Relaxed point defects in CdP2 (P43212)

Each is one defect in a periodic cell, named by the atoms that it adds and removes. Nearby atoms may have rearranged, and its site needn't be the most stable one. Unless it was free, the lattice is the bulk crystal's, which may come from another functional.

One interstitial F atom (Cd64FP128, atomic moments summing to 0.6 μB), loosely relaxed in r2SCAN:
193
Lattice="10.6356 10.6356 0 -10.6356 10.6356 0 0 0 19.8375" pbc="T T T"
Cd 3.408 6.132 0.941
Cd -7.293 11.465 0.948
Cd -2.058 16.766 0.894
Cd 3.332 16.773 0.948
Cd -1.977 6.133 0.956
Cd -1.974 11.438 0.962
Cd 3.356 11.437 0.963
Cd 8.664 11.468 0.969
P -3.793 4.298 1.304
P 1.554 4.302 1.306
P -9.104 9.624 1.298
P -3.794 9.604 1.303
P 1.546 9.595 1.299
P 6.856 9.66 1.318
P 1.51 14.94 1.302
P -3.744 14.803 1.361
P 2.56 13.427 2.448
P -2.757 2.803 2.479
P 2.568 2.787 2.48
P -0.087 5.192 2.489
P -8.083 8.106 2.455
P -2.755 8.102 2.469
P 2.586 8.089 2.462
P 7.903 8.141 2.451
P -5.422 10.502 2.495
P -0.08 10.496 2.49
P 5.223 10.525 2.523
P -5.38 15.777 2.49
P -0.138 15.819 2.485
P 5.213 15.834 2.492
P -0.084 21.165 2.502
P -2.753 13.323 2.557
P -1.124 3.697 3.666
P -6.457 8.997 3.657
P -1.123 8.999 3.661
P 4.203 8.992 3.667
P -6.443 14.314 3.681
P -1.113 14.292 3.681
P 4.175 14.329 3.655
P -1.128 19.663 3.662
Cd 6.029 7.143 3.946
Cd 0.686 1.853 4.009
Cd -4.642 7.163 4.004
Cd 0.696 7.161 3.991
Cd -4.676 12.442 4.047
Cd 0.7 12.47 4.001
Cd 5.989 12.492 4.015
Cd 0.657 17.803 3.986
Cd -1.841 4.649 5.918
Cd 3.478 4.649 5.919
Cd -7.159 9.97 5.91
Cd -1.837 9.96 5.915
Cd 3.487 9.955 5.912
Cd 8.803 9.978 5.913
Cd -1.842 15.276 5.914
Cd 3.469 15.284 5.912
P -3.674 17.093 6.246
P -3.681 6.459 6.261
P 1.638 6.461 6.261
P -8.995 11.783 6.268
P -3.68 11.765 6.287
P 1.65 11.77 6.263
P 6.959 11.785 6.268
P 1.625 17.093 6.253
P -5.19 5.422 7.416
P 0.132 5.425 7.419
P 7.856 8.086 7.445
P -10.501 10.749 7.43
P -5.192 10.736 7.438
P 0.137 10.741 7.42
P 5.455 10.744 7.426
P -5.178 16.063 7.415
P 0.126 16.058 7.423
P 2.53 18.719 7.45
P 2.539 2.77 7.465
P -2.787 8.084 7.462
P 2.536 8.081 7.464
P -2.785 13.401 7.468
P 2.539 13.401 7.459
P 7.854 13.408 7.468
P 1.031 3.804 8.622
P -4.295 9.108 8.629
P 1.028 9.115 8.623
P 6.353 9.113 8.616
P -4.292 14.441 8.626
P 1.031 14.434 8.619
P 6.342 14.439 8.623
P 1.03 19.753 8.618
Cd -0.807 1.994 8.969
Cd -6.133 7.299 8.958
Cd -0.811 7.304 8.96
Cd 4.516 7.3 8.96
Cd -6.127 12.628 8.969
Cd -0.806 12.623 8.964
Cd 4.51 12.623 8.966
Cd -0.813 17.943 8.963
Cd -3.335 4.503 10.877
Cd 1.993 4.507 10.872
Cd -8.645 9.825 10.871
Cd -3.332 9.823 10.878
Cd 1.989 9.826 10.875
Cd 7.308 9.819 10.876
Cd 1.987 15.145 10.873
Cd -3.333 15.151 10.879
P -1.526 6.339 11.208
P 3.805 6.344 11.213
P -6.834 11.663 11.218
P -1.519 11.661 11.215
P 3.8 11.665 11.219
P 9.119 11.663 11.218
P -1.519 16.988 11.22
P 3.802 16.978 11.215
P 0.112 0.132 12.411
P -5.212 5.447 12.418
P 0.101 5.444 12.4
P 5.428 5.457 12.422
P -2.55 7.849 12.376
P 2.768 7.851 12.373
P -5.21 10.768 12.417
P 0.108 10.77 12.416
P 5.424 10.763 12.414
P -7.865 13.173 12.377
P -2.553 13.171 12.374
P 2.768 13.173 12.381
P 8.084 13.167 12.383
P 0.108 16.087 12.413
P -2.55 18.49 12.391
P 2.773 18.489 12.373
P 1.145 1.64 13.571
P -4.176 6.955 13.575
P 1.131 6.956 13.552
P 6.46 6.959 13.592
P -4.173 12.274 13.576
P 1.134 12.287 13.573
P 6.462 12.263 13.582
P 1.148 17.593 13.571
Cd -0.668 3.476 13.925
Cd -5.986 8.796 13.922
Cd -0.675 8.797 13.924
Cd 4.645 8.794 13.927
Cd -5.986 14.115 13.92
Cd -0.682 14.123 13.924
Cd 4.651 14.106 13.924
Cd -0.662 19.434 13.926
Cd -3.471 5.993 15.831
Cd 1.81 5.96 15.792
Cd -8.78 11.325 15.83
Cd -3.475 11.33 15.844
Cd 1.837 11.332 15.835
Cd 7.163 11.295 15.849
Cd 1.86 16.63 15.823
Cd -3.495 16.661 15.887
P -1.637 4.179 16.18
P 3.68 4.193 16.158
P -6.941 9.512 16.173
P -1.637 9.512 16.176
P 3.657 9.521 16.158
P 9.025 9.512 16.176
P -1.642 14.839 16.17
P 3.693 14.811 16.182
P -0.132 5.214 17.343
P 5.143 5.255 17.345
P 2.69 7.882 17.288
P -5.443 10.55 17.347
P 5.184 10.503 17.344
P -0.14 10.558 17.344
P 10.527 10.558 17.334
P 5.199 15.849 17.34
P -0.11 15.855 17.316
P -2.53 2.555 17.382
P -7.834 7.881 17.362
P -2.531 7.881 17.369
P -7.846 13.205 17.361
P -2.546 13.223 17.377
P 2.794 13.195 17.386
P -2.492 18.537 17.384
P -1.015 1.534 18.543
P -6.337 6.842 18.532
P -1.029 6.844 18.534
P 4.168 6.888 18.479
P 4.304 12.143 18.537
P -6.333 12.189 18.534
P -1.045 12.179 18.54
P -0.965 17.499 18.512
Cd 0.83 3.343 18.889
Cd 6.126 8.577 18.939
Cd -4.503 8.658 18.879
Cd 0.803 8.666 18.877
Cd -4.505 14.045 18.896
Cd 0.805 13.984 18.875
Cd 6.135 13.964 18.89
Cd 0.84 19.312 18.87
F -4.134 17.128 19.833

One interstitial Mg atom (Cd32MgP64, charge +2), relaxed in r2SCAN:
97
Lattice="10.6356 0 0 0 10.6356 0 0 0 19.8375" pbc="T T T"
Cd 3.055 0.493 0.717
Cd 8.664 0.798 0.923
Cd 3.317 6.158 0.942
Cd 8.705 6.186 0.959
Mg 4.943 2.47 1.35
P 1.51 4.308 1.269
P 6.826 4.27 1.328
P 1.359 9.437 1.311
P 6.837 9.616 1.254
P 2.56 2.772 2.395
P 5.194 10.56 2.397
P 7.885 2.753 2.479
P 5.187 5.218 2.531
P 10.528 5.167 2.506
P 2.54 8.074 2.504
P 7.819 8.109 2.462
P 10.479 10.475 2.514
P 4.125 9.116 3.632
P 4.17 3.682 3.691
P 9.512 3.663 3.679
P 9.443 8.983 3.684
Cd 0.667 1.793 4.017
Cd 0.632 7.155 4.048
Cd 6.039 1.819 4.12
Cd 5.94 7.272 4.055
Cd 8.789 4.649 5.943
Cd 3.465 4.646 6.002
Cd 8.803 9.937 5.962
Cd 3.47 9.975 5.963
P 6.945 6.464 6.249
P 1.64 1.144 6.264
P 6.977 1.112 6.31
P 1.626 6.448 6.264
P 0.13 0.112 7.425
P 5.44 0.103 7.448
P 0.119 5.424 7.434
P 5.449 5.433 7.428
P 2.526 2.758 7.477
P 7.854 2.771 7.471
P 2.532 8.077 7.453
P 7.845 8.072 7.469
P 1.02 3.804 8.629
P 6.345 3.81 8.624
P 1.032 9.123 8.616
P 6.342 9.113 8.632
Cd 4.511 2.001 8.981
Cd 9.829 1.991 8.976
Cd 4.501 7.314 8.974
Cd 9.829 7.315 8.974
Cd 1.986 4.518 10.884
Cd 7.303 4.519 10.885
Cd 1.987 9.834 10.878
Cd 7.304 9.832 10.885
P 3.795 1.035 11.219
P 9.115 1.029 11.218
P 3.79 6.357 11.22
P 9.113 6.353 11.217
P 0.108 0.139 12.413
P 5.419 0.139 12.411
P 2.761 2.544 12.379
P 8.077 2.54 12.372
P 0.105 5.459 12.409
P 5.415 5.459 12.409
P 2.76 7.867 12.385
P 8.077 7.863 12.375
P 1.142 1.644 13.578
P 6.448 1.65 13.568
P 1.132 6.966 13.573
P 6.443 6.973 13.562
Cd 4.642 3.485 13.896
Cd 9.972 3.475 13.874
Cd 4.638 8.814 13.913
Cd 9.962 8.8 13.893
Cd 1.864 0.706 15.827
Cd 7.18 0.659 15.778
Cd 1.857 6.015 15.808
Cd 7.195 6.001 15.768
P 9.023 4.186 16.132
P 3.691 4.193 16.17
P 3.717 9.549 16.204
P 9.014 9.503 16.16
P 8.15 2.538 17.307
P 10.509 5.223 17.308
P 5.182 5.286 17.288
P 8.097 7.875 17.336
P 10.517 10.541 17.326
P 2.797 2.597 17.401
P 2.799 7.905 17.364
P 5.228 10.566 17.37
P 9.627 1.528 18.529
P 9.582 6.821 18.507
P 4.291 6.866 18.541
P 4.308 1.568 18.575
Cd 6.268 3.472 18.685
Cd 0.792 3.363 18.847
Cd 0.776 8.609 18.79
Cd 6.153 8.638 18.841

One interstitial Mg atom (Cd64MgP128, charge +1, atomic moments summing to 0.4 μB), relaxed in r2SCAN:
193
Lattice="10.6356 10.6356 0 -10.6356 10.6356 0 0 0 19.8375" pbc="T T T"
Cd 3.385 6.181 0.871
Cd -7.321 11.385 0.906
Cd -2.029 11.453 0.91
Cd -1.999 6.164 0.966
Cd 3.289 11.421 0.952
Cd 8.63 11.434 0.965
Cd -1.998 16.757 0.964
Cd 3.327 16.756 0.957
P -3.781 4.304 1.307
P 1.536 4.297 1.307
P -9.139 9.587 1.303
P -3.838 9.616 1.266
P 1.477 9.582 1.317
P 6.821 9.6 1.314
P -3.802 14.905 1.304
P 1.518 14.921 1.306
P 2.551 2.739 2.449
P -2.742 2.797 2.464
P -8.092 8.092 2.467
P -2.81 8.129 2.453
P 7.85 8.084 2.478
P -5.456 10.499 2.481
P 5.182 10.501 2.495
P -0.121 10.571 2.451
P -2.749 13.41 2.46
P 2.562 13.416 2.462
P -5.432 15.828 2.507
P -0.11 15.823 2.498
P 5.216 15.828 2.498
P -0.126 21.127 2.5
P -0.077 5.219 2.571
P 2.513 8.05 2.556
Mg 2.401 5.571 3.6
P -1.284 9.174 3.638
P -1.123 3.673 3.685
P -6.473 8.995 3.663
P 4.178 8.99 3.683
P -6.431 14.258 3.651
P -1.136 14.317 3.665
P 4.188 14.316 3.658
P -1.154 19.617 3.667
Cd 0.657 1.8 4.01
Cd -4.669 7.159 4.014
Cd 5.964 7.157 4.04
Cd -4.57 12.39 3.986
Cd 0.684 12.498 4.007
Cd 5.992 12.472 3.991
Cd 0.664 17.787 4.011
Cd 0.404 7.458 4.214
Cd -1.877 4.635 5.924
Cd -7.158 9.95 5.929
Cd 3.489 9.983 5.922
Cd 8.789 9.962 5.918
Cd -1.83 15.272 5.929
Cd 3.477 15.274 5.917
Cd -1.872 10.004 5.989
Cd 3.61 4.532 6.068
P 1.627 6.421 6.249
P -3.689 6.458 6.263
P -9.003 11.755 6.264
P -3.703 11.792 6.295
P 1.643 11.773 6.257
P 6.954 11.773 6.253
P -3.66 17.093 6.273
P 1.641 17.086 6.262
P -5.194 5.419 7.427
P 0.11 5.393 7.419
P 2.563 8.068 7.437
P -10.512 10.727 7.427
P -5.201 10.736 7.444
P 0.149 10.731 7.429
P 5.451 10.747 7.426
P 0.135 16.055 7.428
P 2.525 2.712 7.505
P -2.785 8.075 7.469
P 7.864 8.086 7.47
P -2.773 13.399 7.481
P 2.539 13.396 7.46
P 7.848 13.394 7.462
P -5.14 16.079 7.488
P 2.537 18.708 7.465
P 1.021 3.79 8.627
P -4.29 9.111 8.634
P 1.052 9.09 8.603
P 6.356 9.128 8.624
P 1.036 14.431 8.623
P 6.345 14.435 8.624
P 1.034 19.747 8.626
P -4.266 14.425 8.66
Cd -0.817 1.973 8.964
Cd -6.128 7.298 8.972
Cd -0.805 7.299 8.97
Cd 4.521 7.335 9.001
Cd -6.105 12.61 9.005
Cd -0.791 12.617 8.98
Cd 4.511 12.626 8.97
Cd -0.8 17.937 8.972
Cd -3.331 4.5 10.884
Cd 1.986 4.496 10.892
Cd -8.65 9.814 10.887
Cd -3.332 9.815 10.893
Cd 1.994 9.813 10.878
Cd 7.312 9.823 10.887
Cd -3.312 15.141 10.913
Cd 1.991 15.136 10.884
P -1.517 6.338 11.223
P 3.798 6.336 11.226
P -6.838 11.65 11.238
P -1.516 11.65 11.222
P 3.802 11.655 11.217
P 9.121 11.66 11.222
P -1.509 16.98 11.225
P 3.802 16.973 11.224
P 0.108 0.125 12.42
P -5.211 5.437 12.421
P 0.106 5.439 12.422
P 5.428 5.446 12.425
P -2.551 7.843 12.388
P 2.765 7.845 12.386
P -5.209 10.756 12.43
P 0.112 10.752 12.414
P 5.427 10.76 12.417
P -7.871 13.163 12.392
P -2.544 13.157 12.389
P 2.768 13.161 12.379
P 8.083 13.165 12.383
P 0.113 16.079 12.422
P -2.546 18.486 12.384
P 2.768 18.48 12.385
P 1.137 1.633 13.586
P -4.177 6.944 13.583
P 1.139 6.949 13.581
P 6.462 6.958 13.581
P -4.174 12.267 13.584
P 1.144 12.263 13.574
P 6.458 12.268 13.581
P 1.143 17.587 13.585
Cd -0.677 3.468 13.926
Cd -5.99 8.78 13.925
Cd -0.67 8.786 13.922
Cd 4.649 8.791 13.919
Cd -5.984 14.104 13.921
Cd -0.66 14.102 13.92
Cd 4.644 14.102 13.924
Cd -0.666 19.425 13.925
Cd -3.476 5.983 15.841
Cd 1.85 5.989 15.832
Cd -8.795 11.302 15.838
Cd -3.466 11.3 15.832
Cd 1.849 11.314 15.833
Cd 7.171 11.311 15.837
Cd -3.455 16.624 15.826
Cd 1.847 16.622 15.84
P -1.636 4.174 16.187
P 3.684 4.177 16.175
P -6.961 9.492 16.176
P -1.634 9.488 16.181
P 3.688 9.507 16.171
P 9.009 9.498 16.181
P -1.625 14.815 16.172
P 3.684 14.81 16.182
P -0.127 5.215 17.341
P 5.201 5.207 17.324
P -5.448 10.528 17.327
P -0.126 10.533 17.332
P 5.193 10.54 17.336
P -0.123 15.844 17.345
P 5.191 15.841 17.346
P -2.533 2.553 17.39
P -7.853 7.869 17.38
P -2.526 7.863 17.382
P 2.787 7.883 17.362
P 10.51 10.53 17.352
P -7.841 13.188 17.375
P -2.53 13.191 17.361
P 2.785 13.188 17.38
P -2.525 18.503 17.371
P -6.348 6.83 18.541
P -1.015 6.836 18.548
P 4.327 6.864 18.492
P 4.287 12.15 18.547
P -6.333 12.154 18.534
P -1.025 12.158 18.524
P -1.031 17.462 18.544
P -1.029 1.515 18.556
Cd 0.814 3.326 18.841
Cd -4.515 8.639 18.848
Cd 0.815 8.662 18.869
Cd 6.163 8.68 18.867
Cd -4.489 13.968 18.869
Cd 0.817 13.962 18.884
Cd 6.125 13.963 18.892
Cd 0.804 19.27 18.875

One interstitial Cu atom (Cd32CuP64, charge -1), relaxed in r2SCAN:
97
Lattice="10.6356 0 0 0 10.6356 0 0 0 19.8375" pbc="T T T"
Cd 3.213 0.809 0.916
Cd 8.688 0.784 0.922
Cd 8.684 6.153 0.929
Cd 3.254 6.034 0.992
P 1.387 4.271 1.186
P 6.939 4.296 1.185
P 1.491 9.531 1.276
P 6.83 9.624 1.282
P 2.302 2.692 2.338
P 7.902 2.761 2.355
P 5.35 5.26 2.408
P 7.865 8.107 2.443
P 5.174 10.55 2.434
P 10.507 5.201 2.47
P 2.568 8.077 2.457
P 10.527 10.459 2.488
Cu 3.936 3.603 3.368
P 9.447 3.695 3.608
P 9.489 8.971 3.647
P 4.151 9.065 3.64
Cd 0.576 1.847 3.972
Cd 5.977 1.824 3.968
Cd 0.685 7.139 3.988
Cd 5.981 7.291 4.003
P 5.626 4.358 4.435
Cd 8.67 4.683 5.841
Cd 3.51 4.663 5.914
Cd 8.795 9.94 5.911
Cd 3.447 10 5.905
P 6.974 1.124 6.241
P 1.597 1.158 6.229
P 1.641 6.456 6.248
P 6.906 6.536 6.329
P 0.123 0.108 7.416
P 5.445 0.135 7.394
P 2.507 2.782 7.421
P 7.84 2.779 7.434
P 0.099 5.426 7.364
P 2.542 8.091 7.447
P 7.834 8.134 7.513
P 5.44 5.505 7.564
P 0.998 3.817 8.586
P 6.351 3.806 8.636
P 1.03 9.119 8.609
P 6.325 9.19 8.65
Cd 4.488 2.013 8.915
Cd 9.801 1.999 8.927
Cd 9.825 7.302 8.93
Cd 4.506 7.396 9.017
Cd 1.959 4.518 10.842
Cd 7.299 4.507 10.878
Cd 1.974 9.833 10.862
Cd 7.294 9.858 10.887
P 3.783 1.041 11.188
P 9.108 1.045 11.204
P 3.766 6.36 11.217
P 9.106 6.35 11.199
P 0.09 0.134 12.401
P 5.392 0.14 12.406
P 2.743 2.545 12.352
P 8.063 2.535 12.379
P 0.088 5.451 12.402
P 5.398 5.456 12.4
P 2.734 7.863 12.38
P 8.06 7.856 12.355
P 1.13 1.635 13.561
P 6.426 1.643 13.567
P 1.112 6.958 13.572
P 6.433 6.963 13.557
Cd 4.618 3.483 13.899
Cd 9.951 3.47 13.899
Cd 4.621 8.797 13.908
Cd 9.935 8.789 13.892
Cd 1.832 0.654 15.813
Cd 7.118 0.655 15.81
Cd 1.833 5.989 15.815
Cd 7.107 5.994 15.817
P 8.936 4.175 16.12
P 8.956 9.484 16.132
P 3.653 4.172 16.154
P 3.663 9.471 16.17
P 2.745 2.547 17.346
P 8.062 2.536 17.322
P 5.157 5.197 17.327
P 10.451 5.221 17.251
P 8.057 7.873 17.347
P 5.157 10.521 17.326
P 10.474 10.508 17.282
P 2.77 7.844 17.378
P 4.243 1.507 18.518
P 9.575 1.494 18.47
P 9.578 6.832 18.478
P 4.266 6.804 18.557
Cd 0.716 3.346 18.792
Cd 0.779 8.631 18.841
Cd 6.099 3.302 18.853
Cd 6.095 8.642 18.885

One interstitial Cu atom (Cd64CuP128, charge +1), relaxed in r2SCAN:
193
Lattice="10.6356 10.6356 0 -10.6356 10.6356 0 0 0 19.8375" pbc="T T T"
Cu 2.95 2.96 -0.001
Cd -2.014 6.141 0.95
Cd -7.232 11.165 0.923
Cd 3.369 6.215 0.959
Cd 8.617 11.438 0.975
Cd -1.993 11.458 0.955
Cd 3.33 11.45 0.956
Cd 3.332 16.74 0.954
Cd -1.964 16.779 0.97
P -3.794 4.28 1.299
P 1.468 4.435 1.285
P -9.137 9.516 1.311
P -3.798 9.606 1.305
P 1.515 9.617 1.299
P 6.826 9.601 1.305
P -3.78 14.949 1.309
P 1.516 14.917 1.306
P 2.571 2.858 2.32
P -2.759 2.783 2.473
P -2.761 8.104 2.463
P 2.544 8.124 2.485
P 7.874 8.105 2.469
P -0.112 10.521 2.488
P 5.21 10.515 2.499
P -2.765 13.428 2.467
P 2.556 13.414 2.468
P -0.103 15.82 2.508
P 5.217 15.814 2.495
P -5.406 15.861 2.491
P 2.557 18.684 2.498
P -0.104 21.127 2.475
P -0.167 5.245 2.554
P -5.404 10.476 2.556
P -6.462 14.337 3.601
P -1.124 3.674 3.673
P -6.453 8.956 3.692
P -1.148 9.024 3.658
P 4.18 9.016 3.672
P -1.138 14.314 3.669
P 4.18 14.314 3.664
P -1.137 19.638 3.663
Cd 0.688 1.818 3.956
Cd -4.624 7.131 4.006
Cd 0.664 7.208 4.043
Cd 5.996 7.186 4.021
Cd -4.646 12.506 4.011
Cd 0.674 12.477 4.007
Cd 5.99 12.481 4.013
Cd 0.656 17.781 4.031
Cd -1.833 4.623 5.945
Cd 3.477 4.639 5.898
Cd -7.153 9.946 5.94
Cd -1.847 9.97 5.924
Cd 3.476 9.969 5.931
Cd 8.79 9.967 5.921
Cd -1.836 15.276 5.928
Cd 3.475 15.278 5.923
P -8.98 11.779 6.231
P -3.667 6.442 6.262
P 1.645 6.455 6.265
P -3.687 11.781 6.263
P 1.635 11.773 6.261
P 6.955 11.774 6.265
P -3.671 17.092 6.257
P 1.637 17.09 6.276
P 2.544 2.765 7.44
P -5.184 5.419 7.42
P 0.137 5.422 7.427
P -5.188 10.742 7.43
P 0.128 10.74 7.423
P 5.449 10.741 7.427
P -10.497 10.752 7.396
P -5.19 16.059 7.407
P 0.127 16.059 7.433
P -2.778 8.078 7.454
P 2.539 8.081 7.464
P 7.855 8.083 7.457
P -2.786 13.4 7.464
P 2.532 13.399 7.458
P 7.852 13.389 7.476
P 2.533 18.714 7.475
P 1.039 3.792 8.611
P -4.283 9.113 8.617
P 1.029 9.116 8.62
P 6.348 9.115 8.622
P -4.295 14.441 8.617
P 1.027 14.431 8.623
P 6.343 14.432 8.625
P 1.024 19.768 8.613
Cd -0.796 1.977 8.962
Cd -6.119 7.301 8.961
Cd -0.808 7.306 8.964
Cd 4.513 7.3 8.961
Cd -6.13 12.626 8.965
Cd -0.808 12.621 8.962
Cd 4.504 12.623 8.961
Cd -0.809 17.949 8.964
Cd -3.335 4.516 10.876
Cd 1.99 4.506 10.872
Cd -8.658 9.838 10.876
Cd -3.329 9.827 10.874
Cd 1.985 9.827 10.875
Cd 7.313 9.825 10.873
Cd -3.336 15.148 10.876
Cd 1.988 15.139 10.876
P 3.805 6.34 11.22
P -1.522 6.352 11.22
P -6.844 11.674 11.226
P -1.519 11.664 11.218
P 3.795 11.662 11.214
P 9.132 11.658 11.224
P -1.521 16.984 11.216
P 3.796 16.978 11.212
P 0.117 0.139 12.442
P 0.106 5.447 12.408
P 5.423 5.445 12.43
P -5.217 5.452 12.417
P 2.764 7.849 12.374
P -2.557 7.858 12.384
P -5.213 10.772 12.41
P 0.104 10.763 12.415
P 5.423 10.763 12.403
P -7.87 13.18 12.398
P -2.554 13.175 12.374
P 2.763 13.167 12.38
P 8.079 13.168 12.363
P 0.105 16.085 12.41
P -2.552 18.49 12.381
P 2.754 18.487 12.362
P 1.143 1.656 13.607
P 1.145 6.948 13.575
P -4.193 6.969 13.575
P 6.456 6.964 13.58
P -4.181 12.281 13.572
P 1.138 12.271 13.577
P 6.454 12.273 13.562
P 1.138 17.59 13.572
Cd -0.69 3.483 13.898
Cd -6.014 8.803 13.893
Cd -0.665 8.788 13.914
Cd 4.64 8.799 13.909
Cd -5.997 14.112 13.94
Cd -0.667 14.111 13.906
Cd 4.643 14.111 13.915
Cd -0.669 19.426 13.917
Cd -3.504 6.012 15.831
Cd 1.871 5.99 15.827
Cd -3.427 11.3 15.794
Cd 1.842 11.31 15.83
Cd 7.146 11.291 15.805
Cd -3.449 16.631 15.816
Cd 1.846 16.626 15.824
Cd -8.818 11.324 15.882
P -1.681 4.183 16.145
P 3.701 4.174 16.237
P -6.962 9.512 16.165
P -1.612 9.488 16.179
P 3.679 9.498 16.168
P 9.002 9.498 16.174
P -1.619 14.816 16.165
P 3.679 14.815 16.173
P -0.161 5.234 17.279
P 5.225 5.23 17.346
P -5.392 10.471 17.282
P -0.115 10.524 17.348
P 5.184 10.534 17.329
P 8.047 13.193 17.339
P -0.12 15.847 17.338
P 5.178 15.853 17.342
P -7.853 7.878 17.365
P -2.532 7.876 17.375
P 2.792 7.872 17.371
P 10.491 10.532 17.362
P -2.511 13.18 17.352
P 2.779 13.192 17.369
P -2.53 18.509 17.369
P -7.78 13.209 17.519
P -1.122 1.499 18.526
P -6.356 6.842 18.539
P -1.03 6.839 18.532
P 4.314 6.857 18.528
P -1.019 12.151 18.538
P 4.281 12.152 18.531
P -1.035 17.462 18.533
P -6.203 12.105 18.553
Cd 0.523 3.406 18.913
Cd -4.496 8.624 18.887
Cd 0.822 8.643 18.882
Cd 6.144 8.672 18.867
Cd -4.421 14.004 18.878
Cd 0.815 13.966 18.882
Cd 6.105 13.968 18.883
Cd 0.802 19.253 18.862

One interstitial B atom (BCd32P64, charge +3), loosely relaxed in r2SCAN:
97
Lattice="10.6356 0 0 0 10.6356 0 0 0 19.8375" pbc="T T T"
Cd 3.349 0.541 0.701
Cd 3.354 6.584 0.804
Cd 8.63 0.784 0.911
Cd 8.642 6.141 0.938
P 6.838 4.241 1.256
P 1.447 9.565 1.312
P 6.816 9.592 1.28
P 1.539 4.259 1.39
B 3.389 4.32 2.108
P 2.626 2.578 2.32
P 7.861 2.775 2.448
P 5.15 5.105 2.448
P 5.159 10.511 2.444
P 10.521 5.195 2.549
P 7.826 8.09 2.465
P 10.483 10.503 2.492
P 2.478 8.125 2.564
P 9.474 3.689 3.679
P 9.441 9.01 3.668
P 4.127 9.062 3.681
P 4.142 3.744 3.853
Cd 6.055 1.732 4.003
Cd 0.5 1.753 4.135
Cd 0.584 7.192 4.103
Cd 5.953 7.323 4.103
Cd 8.782 4.624 5.975
Cd 3.459 9.953 5.994
Cd 8.771 9.964 5.953
Cd 3.41 4.715 6.152
P 1.641 1.142 6.286
P 6.93 1.13 6.285
P 6.936 6.432 6.251
P 1.576 6.475 6.301
P 0.106 0.123 7.424
P 5.424 0.103 7.449
P 7.83 8.07 7.439
P 2.5 2.755 7.52
P 7.833 2.754 7.47
P 0.082 5.427 7.466
P 5.449 5.438 7.468
P 2.494 8.085 7.496
P 6.341 3.8 8.638
P 0.99 9.14 8.635
P 6.341 9.112 8.619
P 0.992 3.811 8.658
Cd 4.504 1.99 9.006
Cd 9.804 1.991 8.993
Cd 4.491 7.337 9.007
Cd 9.795 7.327 8.997
Cd 1.983 4.509 10.907
Cd 7.309 4.514 10.898
Cd 1.977 9.829 10.89
Cd 7.307 9.816 10.885
P 3.793 1.015 11.232
P 9.108 1.021 11.222
P 3.794 6.337 11.225
P 9.109 6.35 11.229
P 0.098 0.132 12.414
P 5.428 0.124 12.411
P 2.761 2.533 12.382
P 8.075 2.534 12.379
P 5.425 5.449 12.415
P 0.1 5.455 12.417
P 2.758 7.852 12.373
P 8.077 7.859 12.39
P 1.13 1.643 13.568
P 6.457 1.634 13.573
P 1.132 6.968 13.568
P 6.453 6.957 13.577
Cd 4.654 3.465 13.883
Cd 9.965 3.476 13.892
Cd 4.648 8.786 13.885
Cd 9.964 8.8 13.903
Cd 1.852 0.668 15.785
Cd 7.233 0.673 15.789
Cd 1.871 6.003 15.788
Cd 7.225 5.989 15.786
P 3.705 4.189 16.139
P 3.695 9.508 16.14
P 9.049 4.181 16.172
P 9.057 9.509 16.187
P 2.824 2.552 17.318
P 5.229 5.196 17.287
P 10.539 5.242 17.327
P 2.809 7.889 17.34
P 5.22 10.533 17.277
P 8.159 2.553 17.362
P 8.144 7.874 17.352
P 10.551 10.551 17.355
P 4.383 6.866 18.431
P 4.345 1.528 18.47
P 9.629 6.836 18.545
P 9.661 1.547 18.563
Cd 6.176 3.322 18.789
Cd 0.892 3.363 18.763
Cd 0.823 8.644 18.83
Cd 6.203 8.693 18.804
